Relaxed structures: I-42m Cu2CdSiTe4(001) on F-43m InP(100)

1 cell of Cu2CdSiTe4(001) on 2 of InP(100), with [100] along [001]; the film is strained by −3.8% and −3.8% in the plane and +5.0% along its normal. The learned potential PET-MAD placed the film on the substrate, for up to three pairs of terminations. DFT then relaxed up to 6 Å on each side of the interface, with the rest of the substrate held and the rest of the film rigid, and the same atoms of each slab alone.

The interface (4 Cd, 8 Cu, 16 In, 16 P, 4 Si and 16 Te atoms), relaxed in r2SCAN+rVV10:
64
Lattice="4.162 4.162 0 -4.162 4.162 0 0 0 60.48" pbc="T T F"
In -0.001 0.005 7.379
P 0.001 2.387 7.587
P 0.001 5.946 7.584
In -2.08 6.242 9.139
In 2.078 6.242 9.14
P -2.088 4.161 10.627
P 2.088 4.16 10.628
In 0 0 12.091
In 0 4.162 12.091
P 0 2.081 13.563
P 0 6.243 13.563
In -2.081 2.081 15.034
In 2.081 2.081 15.034
P -2.081 4.162 16.506
P 2.081 4.162 16.506
In 0 0 17.977
In 0 4.162 17.977
P 0 2.081 19.449
P 0 6.243 19.449
In -2.081 2.081 20.92
In 2.081 2.081 20.92
P -2.081 4.162 22.392
P 2.081 4.162 22.392
In 0 0 23.863
In 0 4.162 23.863
P -0.018 2.086 25.331
P 0.019 6.237 25.331
In -2.081 6.242 26.758
In 2.082 6.241 26.836
P 2.257 4.117 28.29
P -2.255 4.203 28.289
In 0.001 4.16 29.325
Cu 0.002 8.32 29.457
Te -0.129 1.949 31.227
Te 0.128 6.368 31.229
Si 2.081 6.237 32.844
Cd -2.082 6.236 32.903
Te -2.084 3.986 34.521
Te 2.074 4.326 34.521
Cu -0.006 4.158 35.954
Cu -0.006 8.316 35.953
Te 0.162 2.073 37.393
Te -0.155 6.239 37.399
Si -2.08 6.234 39.048
Cd 2.087 6.232 39.048
Te 2.074 3.994 40.7
Te -2.086 4.308 40.699
Cu -0.007 4.154 42.143
Cu 4.156 4.158 42.145
Te -0.155 2.077 43.589
Te 0.161 6.235 43.584
Cd -2.075 6.232 45.239
Si 2.082 6.234 45.239
Te -2.088 3.994 46.891
Te 2.076 4.308 46.89
Cu -0.006 4.158 48.335
Cu -0.006 8.316 48.334
Te 0.129 2.09 49.771
Te -0.127 6.222 49.775
Si -2.081 6.234 51.385
Cd 2.083 6.237 51.523
Te 2.385 3.916 53.086
Cu 0.001 4.152 53.12
Te -2.382 4.392 53.092

The strained slab of I-42m Cu2CdSiTe4(001) alone (4 Cd, 8 Cu, 4 Si and 16 Te atoms), relaxed in r2SCAN+rVV10:
32
Lattice="4.162 4.162 0 -4.162 4.162 0 0 0 35.84" pbc="T T F"
Cu -0.009 8.311 6.926
Te -0.229 2.364 6.965
Te 0.222 5.935 6.967
Cd -2.085 6.229 8.562
Si 2.079 6.23 8.679
Te -2.103 4.017 10.296
Te 2.091 4.279 10.296
Cu -0.007 4.149 11.732
Cu -0.007 8.307 11.731
Te 0.161 2.064 13.172
Te -0.156 6.23 13.177
Si -2.081 6.225 14.826
Cd 2.086 6.223 14.826
Te 2.074 3.985 16.479
Te -2.087 4.299 16.477
Cu -0.007 4.145 17.921
Cu -0.007 8.311 17.923
Te -0.156 2.068 19.368
Te 0.161 6.226 19.362
Cd -2.076 6.223 21.017
Si 2.082 6.225 21.017
Te -2.088 3.985 22.669
Te 2.075 4.299 22.668
Cu -0.007 4.149 24.114
Cu -0.007 8.307 24.112
Te 0.129 2.081 25.549
Te -0.128 6.213 25.553
Si -2.082 6.225 27.164
Cd 2.082 6.228 27.301
Te 2.384 3.907 28.864
Cu 0 4.143 28.898
Te -2.383 4.383 28.87

The interface (4 Cd, 8 Cu, 16 In, 16 P, 4 Si and 16 Te atoms), relaxed in r2SCAN+rVV10:
64
Lattice="4.162 4.162 0 -4.162 4.162 0 0 0 61.44" pbc="T T F"
P 0.004 6.188 6.886
In -1.606 6.25 8.708
In 1.603 6.253 8.718
P -2.086 4.17 10.119
P 2.081 4.167 10.116
In -0.003 0.025 11.615
In -0.002 4.137 11.611
P 0 2.081 13.079
P 0 6.243 13.079
In -2.081 2.081 14.551
In 2.081 2.081 14.551
P -2.081 4.162 16.022
P 2.081 4.162 16.022
In 0 0 17.494
In 0 4.162 17.494
P 0 2.081 18.965
P 0 6.243 18.965
In -2.081 2.081 20.437
In 2.081 2.081 20.437
P -2.081 4.162 21.908
P 2.081 4.162 21.908
In 0 0 23.38
In 0 4.162 23.38
P 0 2.081 24.851
P 0 6.243 24.851
In -2.065 2.094 26.299
In 2.062 2.084 26.355
P -2.072 4.131 27.804
P 2.107 4.208 27.791
In 0.034 4.506 29.267
In 0.02 8.145 29.309
P 0.675 2.156 30.515
Cu -1.237 6.291 30.705
Te -0.168 3.219 32.653
Te -0.553 7.493 32.799
Cd -2.45 2.638 34.224
Si 1.726 2.812 34.368
Te -2.457 4.969 35.926
Te 1.67 4.718 36.026
Cu -0.397 0.763 37.416
Cu -0.397 4.921 37.414
Te -0.546 2.843 38.861
Te -0.229 7.002 38.855
Si -2.47 2.839 40.51
Cd 1.696 2.836 40.51
Te -2.478 4.761 42.162
Te 1.685 5.075 42.161
Cu -0.397 0.759 43.605
Cu -0.397 4.925 43.606
Te -0.229 2.84 45.046
Te -0.546 7.005 45.051
Cd -2.466 2.836 46.701
Si 1.692 2.839 46.701
Te 1.684 4.761 48.353
Te -2.477 5.075 48.351
Cu -0.397 0.763 49.797
Cu -0.397 4.921 49.796
Te -0.518 2.827 51.237
Te -0.261 7.019 51.233
Si -2.472 2.839 52.847
Cd 1.692 2.842 52.985
Te -2.168 4.682 54.548
Cu -0.39 0.757 54.582
Te 1.39 5.159 54.554
